Relaxed crystal structures

Li2SnN2 (P-3m1), relaxed in PBE:
{"group": "P-3m1", "cell": {"a": 3.29, "c": 5.494}, "sites": [["Sn", "1a", 0, 0, 0], ["N", "2d", "1/3", "2/3", 0.2272], ["Li", "2d", "1/3", "2/3", 0.6222]]}
